Relaxed structures: I4/mcm Ta2Si(211) on F-43m ZnTe(100)

4 cells of Ta2Si(211) on 8 of ZnTe(100), with [11-3] along [01-1]; the film is strained by −1.4% and −5.0% in the plane and +2.1% along its normal. The learned potential PET-MAD placed the film on the substrate, for up to three pairs of terminations. DFT then relaxed up to 6 Å on each side of the interface, with the rest of the substrate held and the rest of the film rigid, and the same atoms of each slab alone.

The strained slab of I4/mcm Ta2Si(211) alone (40 Si and 80 Ta atoms), relaxed in r2SCAN+rVV10:
120
Lattice="0 8.606 0 -17.2119 0 0 0 0 25.6" pbc="T T F"
Si -10.778 0.277 7.091
Si -15.081 2.429 7.091
Si -2.172 4.58 7.091
Si -6.475 6.732 7.091
Ta -1.447 0.324 7.591
Ta -5.75 2.475 7.591
Ta -10.053 4.627 7.591
Ta -14.356 6.778 7.591
Ta -8.729 1.865 7.872
Ta -13.032 4.016 7.872
Ta -0.123 6.168 7.872
Ta -4.426 8.319 7.872
Ta -13.168 0.969 7.961
Ta -0.259 3.121 7.961
Ta -4.562 5.272 7.961
Ta -8.865 7.424 7.961
Ta -16.044 0.33 8.321
Si -6.822 0.277 8.252
Si -11.125 2.429 8.252
Ta -3.135 2.481 8.321
Si -15.428 4.58 8.252
Ta -7.438 4.633 8.321
Si -2.519 6.731 8.252
Ta -11.741 6.784 8.321
Si -2.814 0.297 9.729
Si -7.117 2.449 9.729
Si -11.42 4.6 9.729
Si -15.723 6.752 9.729
Ta -10.706 0.364 9.844
Ta -15.009 2.516 9.844
Ta -2.1 4.667 9.844
Ta -6.403 6.819 9.844
Ta -5.189 0.948 10.326
Ta -0.79 1.778 10.288
Ta -9.492 3.099 10.326
Ta -5.093 3.93 10.288
Ta -13.795 5.251 10.326
Ta -9.396 6.081 10.288
Ta -0.886 7.402 10.326
Ta -13.699 8.232 10.288
Ta -8.113 0.267 10.74
Ta -12.416 2.418 10.74
Ta -16.719 4.57 10.74
Ta -3.81 6.721 10.74
Si -16.051 0.295 10.96
Si -3.142 2.447 10.96
Si -7.445 4.598 10.96
Si -11.748 6.75 10.96
Si -12.023 0.296 12.175
Si -16.326 2.447 12.175
Si -3.417 4.599 12.175
Si -7.72 6.75 12.175
Ta -2.763 0.281 12.357
Ta -7.066 2.433 12.357
Ta -11.369 4.584 12.357
Ta -15.672 6.736 12.357
Ta -14.375 0.979 12.838
Ta -10.007 1.76 12.756
Ta -1.466 3.13 12.838
Ta -14.31 3.912 12.756
Ta -5.769 5.282 12.838
Ta -1.401 6.063 12.756
Ta -10.072 7.433 12.838
Ta -5.704 8.215 12.756
Ta -0.176 0.313 13.221
Ta -4.479 2.465 13.221
Ta -8.782 4.616 13.221
Ta -13.085 6.768 13.221
Si -8.057 0.274 13.423
Si -12.36 2.425 13.423
Si -16.663 4.577 13.423
Si -3.754 6.728 13.423
Si -4.046 0.288 14.621
Si -8.349 2.44 14.621
Si -12.652 4.591 14.621
Si -16.955 6.743 14.621
Ta -11.972 0.287 14.879
Ta -16.274 2.439 14.879
Ta -3.366 4.59 14.879
Ta -7.669 6.742 14.879
Ta -2.007 1.789 15.217
Ta -6.31 3.94 15.217
Ta -10.613 6.092 15.217
Ta -14.916 8.243 15.217
Ta -6.406 0.942 15.309
Ta -10.709 3.094 15.309
Ta -15.012 5.245 15.309
Ta -2.103 7.397 15.309
Ta -9.392 0.243 15.7
Ta -13.695 2.395 15.7
Ta -0.786 4.546 15.7
Ta -5.089 6.697 15.7
Si -0.092 0.264 15.825
Si -4.396 2.416 15.825
Si -8.698 4.567 15.825
Si -13.001 6.719 15.825
Ta -4.043 0.238 17.248
Ta -8.346 2.39 17.248
Ta -12.649 4.541 17.248
Ta -16.952 6.693 17.248
Si -13.291 0.304 17.262
Si -0.382 2.456 17.262
Si -4.685 4.607 17.262
Si -8.988 6.759 17.262
Ta -11.234 1.736 17.606
Ta -15.537 3.887 17.606
Ta -2.628 6.039 17.606
Ta -6.931 8.19 17.606
Ta -15.702 0.845 17.681
Ta -2.793 2.997 17.681
Ta -7.096 5.148 17.681
Ta -11.399 7.3 17.681
Ta -1.444 0.219 17.949
Ta -5.747 2.371 17.949
Ta -10.05 4.522 17.949
Ta -14.353 6.674 17.949
Si -9.328 0.26 18.495
Si -13.63 2.411 18.495
Si -0.722 4.563 18.495
Si -5.025 6.714 18.495

The interface (40 Si, 80 Ta, 48 Te and 48 Zn atoms), relaxed in r2SCAN+rVV10:
216
Lattice="0 8.606 0 -17.2119 0 0 0 0 43.2" pbc="T T F"
Zn -8.609 0.005 7.189
Zn -0.003 0.005 7.189
Te -12.905 1.874 7.233
Te -4.299 1.874 7.233
Te -8.604 2.439 7.237
Te 0.002 2.439 7.237
Zn -12.912 4.308 7.189
Zn -4.306 4.308 7.189
Te -17.208 6.177 7.233
Te -8.602 6.177 7.233
Te -12.907 6.742 7.237
Te -4.301 6.742 7.237
Zn -15.056 2.152 8.826
Zn -10.755 2.154 8.828
Zn -6.45 2.152 8.826
Zn -2.15 2.154 8.828
Zn -15.059 6.457 8.828
Zn -10.754 6.455 8.826
Zn -6.452 6.457 8.828
Zn -2.147 6.455 8.826
Te -15.074 0.002 10.364
Te -10.744 0 10.364
Te -6.468 0.002 10.364
Te -2.138 0 10.364
Te -15.047 4.303 10.364
Te -10.771 4.304 10.364
Te -6.441 4.303 10.364
Te -2.165 4.304 10.364
Zn -12.909 0 11.889
Zn -8.606 0 11.889
Zn -4.303 0 11.889
Zn 0 0 11.889
Zn -12.909 4.303 11.889
Zn -8.606 4.303 11.889
Zn -4.303 4.303 11.889
Zn 0 4.303 11.889
Te -12.909 2.151 13.41
Te -8.606 2.151 13.41
Te -4.303 2.151 13.41
Te 0 2.151 13.41
Te -12.909 6.455 13.41
Te -8.606 6.455 13.41
Te -4.303 6.455 13.41
Te 0 6.455 13.41
Zn -15.06 2.151 14.931
Zn -10.758 2.151 14.931
Zn -6.455 2.151 14.931
Zn -2.151 2.151 14.931
Zn -15.06 6.455 14.931
Zn -10.758 6.455 14.931
Zn -6.455 6.455 14.931
Zn -2.151 6.455 14.931
Te -15.06 0 16.453
Te -10.758 0 16.453
Te -6.455 0 16.453
Te -2.151 0 16.453
Te -15.06 4.303 16.453
Te -10.758 4.303 16.453
Te -6.455 4.303 16.453
Te -2.151 4.303 16.453
Zn -12.909 0 17.974
Zn -8.606 0 17.974
Zn -4.303 0 17.974
Zn 0 0 17.974
Zn -12.909 4.303 17.974
Zn -8.606 4.303 17.974
Zn -4.303 4.303 17.974
Zn 0 4.303 17.974
Te -12.825 6.46 19.446
Te -17.15 2.122 19.511
Te -13.027 2.126 19.501
Te -8.655 2.147 19.487
Te -4.239 2.147 19.477
Te -8.549 6.466 19.49
Te -4.247 6.497 19.53
Te -0.071 6.484 19.48
Zn -15.04 6.478 20.808
Zn -6.447 2.078 20.911
Zn -10.873 2.057 20.96
Zn -2.043 2.127 21.034
Zn -10.693 6.333 21.043
Zn -6.376 6.631 21.046
Zn -15.104 2.115 21.226
Zn -2.12 6.625 21.181
Te -7.072 4.364 22.32
Te -2.49 4.295 22.399
Te -15.215 4.463 22.426
Te -10.37 8.569 22.429
Te -11.613 4.198 22.513
Te -5.764 0.165 22.644
Te -15.108 8.411 22.592
Te -1.718 0.132 23.074
Zn -12.689 7.705 23.347
Zn -9.368 5.007 23.531
Zn -0.328 5.467 23.511
Zn -5.452 2.671 23.552
Si -12.905 1.383 24.739
Si -17.192 3.274 24.841
Si -4.371 5.532 24.773
Si -8.622 7.642 24.786
Ta -16.593 7.66 25.022
Ta -3.634 1.137 25.055
Ta -7.843 3.41 25.132
Ta -12.184 5.575 25.104
Ta -10.832 2.951 25.281
Ta -2.419 3.983 25.311
Ta -15.215 4.945 25.287
Ta -6.573 0.578 25.368
Ta -2.278 7.001 25.406
Ta -11.019 8.402 25.394
Ta -6.736 6.125 25.483
Ta -15.273 1.877 25.651
Ta -13.89 7.768 25.824
Ta -1.01 1.222 25.875
Si -8.976 1.253 25.871
Si -13.264 3.432 25.925
Ta -5.263 3.407 26.017
Si -0.388 5.463 26.039
Ta -9.614 5.607 26.041
Si -4.682 7.608 25.96
Si -13.579 5.567 27.242
Si -4.956 1.199 27.283
Si -9.27 3.37 27.297
Si -0.663 7.664 27.278
Ta -12.85 1.297 27.444
Ta -17.159 3.385 27.523
Ta -4.244 5.56 27.514
Ta -8.554 7.76 27.475
Ta -2.936 2.723 27.833
Ta -11.538 7.037 27.849
Ta -15.871 0.531 27.889
Ta -7.329 1.885 27.92
Ta -11.631 4.075 27.921
Ta -7.248 4.863 27.888
Ta -15.918 6.199 27.922
Ta -3.018 8.337 27.919
Ta -10.282 1.199 28.332
Ta -14.546 3.379 28.329
Ta -5.964 7.647 28.34
Ta -1.666 5.496 28.358
Si -1.009 1.216 28.535
Si -13.889 7.695 28.511
Si -5.292 3.364 28.582
Si -9.599 5.536 28.59
Si -14.188 1.225 29.754
Si -1.291 3.367 29.777
Si -5.586 5.525 29.782
Si -9.891 7.682 29.772
Ta -4.924 1.198 29.937
Ta -9.229 3.357 29.946
Ta -13.538 5.533 29.912
Ta -0.627 7.674 29.931
Ta -7.871 0.534 30.346
Ta -12.174 2.686 30.346
Ta -16.477 4.837 30.346
Ta -3.568 6.989 30.346
Ta -16.542 1.904 30.428
Ta -3.633 4.056 30.428
Ta -7.936 6.207 30.428
Ta -12.239 8.359 30.428
Ta -2.343 1.239 30.81
Ta -6.646 3.39 30.81
Ta -10.949 5.542 30.81
Ta -15.252 7.693 30.81
Si -10.223 1.199 31.012
Si -14.526 3.351 31.012
Si -1.617 5.502 31.012
Si -5.92 7.654 31.012
Si -6.212 1.214 32.21
Si -10.515 3.365 32.21
Si -14.818 5.517 32.21
Si -1.909 7.668 32.21
Ta -14.138 1.213 32.468
Ta -1.229 3.364 32.468
Ta -5.532 5.516 32.468
Ta -9.835 7.667 32.468
Ta -17.082 0.563 32.807
Ta -4.173 2.714 32.807
Ta -8.476 4.866 32.807
Ta -12.779 7.017 32.807
Ta -8.572 1.868 32.899
Ta -12.875 4.019 32.899
Ta -17.178 6.171 32.899
Ta -4.269 8.322 32.899
Ta -11.558 1.169 33.29
Ta -15.861 3.32 33.29
Ta -2.952 5.472 33.29
Ta -7.255 7.623 33.29
Si -2.259 1.19 33.415
Si -6.562 3.341 33.415
Si -10.865 5.493 33.415
Si -15.168 7.644 33.415
Ta -6.21 1.164 34.837
Ta -10.512 3.315 34.837
Ta -14.816 5.467 34.837
Ta -1.907 7.618 34.837
Si -15.457 1.23 34.852
Si -2.549 3.381 34.852
Si -6.851 5.533 34.852
Si -11.154 7.684 34.852
Ta -9.098 0.51 35.195
Ta -13.401 2.661 35.195
Ta -0.492 4.813 35.195
Ta -4.795 6.964 35.195
Ta -0.657 1.771 35.271
Ta -4.96 3.922 35.271
Ta -9.263 6.074 35.271
Ta -13.566 8.225 35.271
Ta -3.611 1.145 35.538
Ta -7.914 3.296 35.538
Ta -12.217 5.448 35.538
Ta -16.52 7.599 35.538
Si -11.494 1.185 36.085
Si -15.797 3.337 36.085
Si -2.888 5.488 36.085
Si -7.191 7.64 36.085
